Relaxed crystal structures

Sr18Ni13O42 (P1), relaxed in r2SCAN+U:
{"group": "P1", "cell": {"a": 9.461, "b": 9.463, "c": 13.138, "alpha": 68.89, "beta": 68.9, "gamma": 60.01}, "sites": [["Sr", "1a", 0, 0, 0], ["Sr", "1a", 0.0065, 0.7408, 0.8348], ["Sr", "1a", 0.0895, 0.1124, 0.6712], ["Sr", "1a", 0.1493, 0.8656, 0.5018], ["Sr", "1a", 0.2355, 0.228, 0.3287], ["Sr", "1a", 0.275, 0.947, 0.1617], ["Sr", "1a", 0.3066, 0.357, 0.0008], ["Sr", "1a", 0.3842, 0.0819, 0.8355], ["Sr", "1a", 0.4349, 0.4469, 0.6728], ["Sr", "1a", 0.5091, 0.1488, 0.5008], ["Sr", "1a", 0.5175, 0.5923, 0.3271], ["Sr", "1a", 0.5893, 0.2813, 0.1624], ["Sr", "1a", 0.643, 0.6634, 0.0009], ["Sr", "1a", 0.7248, 0.3627, 0.836], ["Sr", "1a", 0.7545, 0.7916, 0.6721], ["Sr", "1a", 0.7929, 0.5068, 0.502], ["Sr", "1a", 0.8712, 0.8739, 0.3285], ["Sr", "1a", 0.9236, 0.6343, 0.1603], ["Ni", "1a", 0.0116, 0.3676, 0.9168], ["Ni", "1a", 0.0797, 0.4373, 0.7109], ["Ni", "1a", 0.1576, 0.5117, 0.4932], ["Ni", "1a", 0.2256, 0.5822, 0.2746], ["Ni", "1a", 0.2939, 0.6522, 0.0661], ["Ni", "1a", 0.3715, 0.7282, 0.8386], ["Ni", "1a", 0.4427, 0.7988, 0.6244], ["Ni", "1a", 0.5106, 0.866, 0.4211], ["Ni", "1a", 0.5783, 0.9353, 0.2158], ["Ni", "1a", 0.728, 0.0854, 0.766], ["Ni", "1a", 0.7985, 0.1551, 0.5568], ["Ni", "1a", 0.8715, 0.2334, 0.3391], ["Ni", "1a", 0.942, 0.2998, 0.1226], ["O", "1a", 0.042, 0.5455, 0.3732], ["O", "1a", 0.0426, 0.2982, 0.2186], ["O", "1a", 0.0652, 0.2401, 0.8177], ["O", "1a", 0.0852, 0.632, 0.6166], ["O", "1a", 0.1116, 0.7683, 0.171], ["O", "1a", 0.1405, 0.1933, 0.0159], ["O", "1a", 0.1582, 0.6909, 0.9763], ["O", "1a", 0.1848, 0.4215, 0.818], ["O", "1a", 0.19, 0.7053, 0.3723], ["O", "1a", 0.2556, 0.4701, 0.1709], ["O", "1a", 0.2572, 0.7692, 0.7156], ["O", "1a", 0.2723, 0.3328, 0.614], ["O", "1a", 0.3299, 0.9924, 0.5186], ["O", "1a", 0.3334, 0.8381, 0.9751], ["O", "1a", 0.3512, 0.396, 0.3699], ["O", "1a", 0.3808, 0.9089, 0.3268], ["O", "1a", 0.41, 0.6148, 0.1703], ["O", "1a", 0.4129, 0.9235, 0.7152], ["O", "1a", 0.4386, 0.1289, 0.1409], ["O", "1a", 0.4678, 0.6851, 0.5188], ["O", "1a", 0.4802, 0.517, 0.9758], ["O", "1a", 0.5356, 0.2335, 0.8456], ["O", "1a", 0.5531, 0.0472, 0.3267], ["O", "1a", 0.5668, 0.6134, 0.7157], ["O", "1a", 0.599, 0.7968, 0.1401], ["O", "1a", 0.6126, 0.1229, 0.6583], ["O", "1a", 0.6369, 0.8237, 0.5185], ["O", "1a", 0.6751, 0.3395, 0.4583], ["O", "1a", 0.692, 0.7367, 0.3265], ["O", "1a", 0.693, 0.8927, 0.8452], ["O", "1a", 0.746, 0.4012, 0.2162], ["O", "1a", 0.7647, 0.2716, 0.6588], ["O", "1a", 0.7716, 0.9567, 0.1401], ["O", "1a", 0.8356, 0.031, 0.4593], ["O", "1a", 0.8374, 0.3139, 0.0156], ["O", "1a", 0.8766, 0.05, 0.8451], ["O", "1a", 0.8836, 0.5407, 0.8181], ["O", "1a", 0.9134, 0.9705, 0.6588], ["O", "1a", 0.9397, 0.1061, 0.2193], ["O", "1a", 0.9577, 0.4969, 0.0157], ["O", "1a", 0.9758, 0.4449, 0.6148], ["O", "1a", 0.9852, 0.1902, 0.4615]]}
